Relaxed point defects in CsI (Pm-3m)

Each is one defect in a periodic cell, named by the atoms that it adds and removes. Nearby atoms may have rearranged, and its site needn't be the most stable one. Unless it was free, the lattice is the bulk crystal's, which may come from another functional.

Te in place of one I atom (Cs27I26Te, charge -1), relaxed in r2SCAN+rVV10:
54
Lattice="0 0 -13.6096 0 -13.6096 0 -13.6096 0 0" pbc="T T T"
Cs -13.537 -13.537 -13.536
Cs -9.148 -13.534 -13.534
Cs -13.541 -9.149 -13.536
Cs -9.148 -9.146 -13.536
Te -11.346 -11.344 -11.344
I -6.713 -11.342 -11.344
I -2.361 -11.345 -11.342
I -6.807 -6.809 -11.344
I -2.262 -6.804 -11.342
I -11.34 -6.709 -11.34
I -11.339 -2.367 -11.342
I -6.811 -2.264 -11.343
I -2.273 -2.282 -11.341
Cs -13.539 -13.536 -9.148
Cs -9.148 -13.534 -9.146
Cs -13.542 -9.148 -9.148
Cs -9.149 -9.145 -9.146
Cs -4.54 -9.067 -9.065
Cs -9.063 -4.535 -9.064
Cs -4.535 -4.54 -9.073
Cs -0.007 -4.538 -9.064
Cs -4.538 -0.013 -9.064
I -6.807 -11.342 -6.809
I -2.261 -11.342 -6.808
I -11.342 -6.808 -6.811
I -6.812 -6.81 -6.811
I -2.263 -6.811 -6.812
I -11.341 -2.264 -6.81
I -6.812 -2.265 -6.808
I -2.264 -2.26 -6.809
I -11.34 -11.341 -6.708
Cs -9.063 -9.064 -4.537
Cs -4.534 -9.072 -4.538
Cs -0.008 -9.064 -4.537
Cs -13.605 -4.536 -4.537
Cs -9.068 -4.536 -4.537
Cs -4.531 -4.536 -4.538
Cs -9.063 -0.008 -4.537
Cs -4.534 0 -4.539
Cs -0.008 -0.009 -4.538
I -11.34 -11.342 -2.366
I -6.809 -11.342 -2.261
I -2.273 -11.343 -2.271
I -11.342 -6.81 -2.263
I -6.805 -6.807 -2.268
I -2.265 -6.813 -2.261
I -11.345 -2.265 -2.266
I -6.802 -2.269 -2.271
I -2.265 -2.263 -2.259
Cs -4.54 -9.067 -0.011
Cs -9.062 -4.535 -0.009
Cs -4.534 -4.539 0
Cs -0.008 -4.537 -0.009
Cs -4.538 -0.014 -0.012

Te in place of one I atom (Cs27I26Te, charge +1), loosely relaxed in r2SCAN+rVV10:
54
Lattice="0 0 -13.6096 0 -13.6096 0 -13.6096 0 0" pbc="T T T"
Cs -9.065 -4.537 -13.601
Cs -4.538 -4.537 -13.594
Cs -0.009 -4.536 -13.604
Te -12.157 -11.34 -11.336
I -6.859 -11.344 -11.343
I -1.302 -11.331 -11.335
I -2.278 -6.902 -11.342
I -11.317 -6.819 -11.342
I -6.814 -6.823 -11.345
I -11.308 -2.26 -11.343
I -6.812 -2.256 -11.342
I -2.279 -2.172 -11.34
Cs -9.065 -4.537 -9.082
Cs -4.538 -4.537 -9.09
Cs -0.009 -4.536 -9.08
Cs -9.088 -9.02 -9.021
Cs -4.591 -9.009 -9.009
Cs -9.087 -0.055 -9.019
Cs -4.591 -0.065 -9.009
Cs -13.561 -8.84 -8.84
Cs -13.567 -0.24 -8.833
I -2.279 -11.341 -6.902
I -11.314 -11.342 -6.818
I -6.818 -11.343 -6.827
I -6.808 -6.794 -6.795
I -2.306 -6.776 -6.775
I -11.308 -2.321 -6.751
I -6.814 -2.284 -6.793
I -2.304 -2.299 -6.777
I -11.31 -6.752 -6.75
Cs -9.065 -13.601 -4.537
Cs -4.538 -13.594 -4.537
Cs -0.009 -13.604 -4.536
Cs -9.065 -9.083 -4.537
Cs -4.538 -9.089 -4.537
Cs -0.009 -9.08 -4.536
Cs -9.031 -4.537 -4.537
Cs -4.572 -4.537 -4.538
Cs -0.01 -4.537 -4.536
I -11.309 -11.344 -2.258
I -6.814 -11.344 -2.253
I -11.31 -6.752 -2.323
I -6.81 -6.794 -2.284
I -2.305 -6.778 -2.298
I -11.309 -2.322 -2.323
I -6.807 -2.279 -2.28
I -2.304 -2.298 -2.297
I -2.279 -11.341 -2.171
Cs -13.565 -8.835 -0.237
Cs -13.571 -0.245 -0.245
Cs -9.086 -9.019 -0.055
Cs -4.59 -9.009 -0.065
Cs -9.085 -0.057 -0.057
Cs -4.59 -0.064 -0.065

Te in place of one I atom (Cs27I26Te, charge +3), loosely relaxed in r2SCAN+rVV10:
54
Lattice="0 0 -13.6096 0 -13.6096 0 -13.6096 0 0" pbc="T T T"
I -11.346 -6.736 -11.352
I -11.345 -2.325 -11.351
Te -11.326 -11.338 -11.342
I -8.314 -11.336 -11.344
I -0.73 -11.342 -11.346
I -6.697 -6.806 -11.348
I -2.372 -6.811 -11.346
I -6.702 -2.261 -11.345
I -2.372 -2.251 -11.344
Cs -9.053 -4.534 -9.053
Cs -4.533 -4.535 -9.062
Cs -0.027 -4.536 -9.051
Cs -8.961 -8.579 -8.965
Cs -0.112 -8.577 -8.953
Cs -8.957 -0.493 -8.963
Cs -0.115 -0.487 -8.961
Cs -4.538 -8.962 -8.933
Cs -4.537 -0.109 -8.934
I -11.326 -11.336 -8.33
I -6.911 -11.343 -6.927
I -2.162 -11.343 -6.919
I -11.344 -6.812 -6.71
I -6.74 -6.744 -6.743
I -2.335 -6.749 -6.742
I -11.34 -2.26 -6.705
I -6.741 -2.326 -6.743
I -2.335 -2.323 -6.74
Cs -4.536 -13.557 -4.543
Cs -4.537 -9.123 -4.544
Cs -8.929 -8.967 -4.542
Cs -0.144 -8.961 -4.542
Cs -9.057 -4.536 -4.539
Cs -4.538 -4.537 -4.54
Cs -0.019 -4.534 -4.54
Cs -8.927 -0.108 -4.542
Cs -0.143 -0.107 -4.542
I -11.344 -6.812 -2.374
I -11.341 -2.259 -2.374
I -2.343 -6.755 -2.342
I -6.732 -6.749 -2.345
I -6.735 -2.326 -2.341
I -2.343 -2.323 -2.345
I -6.913 -11.341 -2.159
I -2.153 -11.342 -2.159
I -11.333 -11.338 -0.746
Cs -4.538 -8.962 -0.148
Cs -8.958 -8.581 -0.119
Cs -0.114 -8.586 -0.125
Cs -8.953 -0.488 -0.119
Cs -0.118 -0.478 -0.122
Cs -4.537 -0.111 -0.148
Cs -9.051 -4.534 -0.034
Cs -4.532 -4.536 -0.022
Cs -0.03 -4.536 -0.036

Te in place of one I atom (Cs27I26Te, charge +2, atomic moments summing to 0.6 μB), loosely relaxed in r2SCAN+rVV10:
54
Lattice="0 0 -13.6096 0 -13.6096 0 -13.6096 0 0" pbc="T T T"
Cs -8.856 -8.735 -13.564
Cs -0.206 -8.736 -13.567
Cs -8.859 -0.327 -13.568
Cs -0.205 -0.327 -13.571
Te -11.349 -11.337 -11.387
I -2.03 -11.339 -11.353
I -7.04 -11.337 -11.346
I -11.338 -6.761 -11.343
I -6.69 -6.713 -11.346
I -2.382 -6.709 -11.347
I -6.689 -2.36 -11.344
I -2.382 -2.36 -11.346
I -11.339 -2.307 -11.343
Cs -4.539 -13.592 -9.064
Cs -4.543 -9.089 -9.062
Cs -8.862 -8.739 -9.121
Cs -0.211 -8.744 -9.12
Cs -8.855 -0.333 -9.12
Cs -0.218 -0.331 -9.12
Cs -9.062 -4.532 -9.047
Cs -4.534 -4.535 -9.032
Cs -0.01 -4.533 -9.049
I -11.347 -11.331 -8.411
I -6.926 -11.342 -6.831
I -2.15 -11.341 -6.833
I -11.345 -6.888 -6.778
I -6.746 -6.757 -6.784
I -2.328 -6.756 -6.78
I -6.746 -2.313 -6.78
I -2.329 -2.317 -6.784
I -11.341 -2.184 -6.777
Cs -4.536 -13.563 -4.54
Cs -4.538 -9.118 -4.539
Cs -8.925 -8.93 -4.537
Cs -0.148 -8.93 -4.542
Cs -13.597 -4.536 -4.541
Cs -9.083 -4.536 -4.539
Cs -4.536 -4.537 -4.539
Cs -8.922 -0.144 -4.54
Cs -0.147 -0.14 -4.54
I -11.338 -6.883 -2.299
I -6.743 -6.76 -2.291
I -2.326 -6.755 -2.296
I -6.742 -2.313 -2.295
I -2.326 -2.315 -2.295
I -11.339 -2.187 -2.296
I -6.92 -11.34 -2.245
I -2.148 -11.341 -2.243
I -11.341 -11.344 -0.747
Cs -4.533 -13.592 -0.018
Cs -4.534 -9.09 -0.016
Cs -9.06 -4.534 -0.026
Cs -4.536 -4.536 -0.048
Cs -0.006 -4.533 -0.029
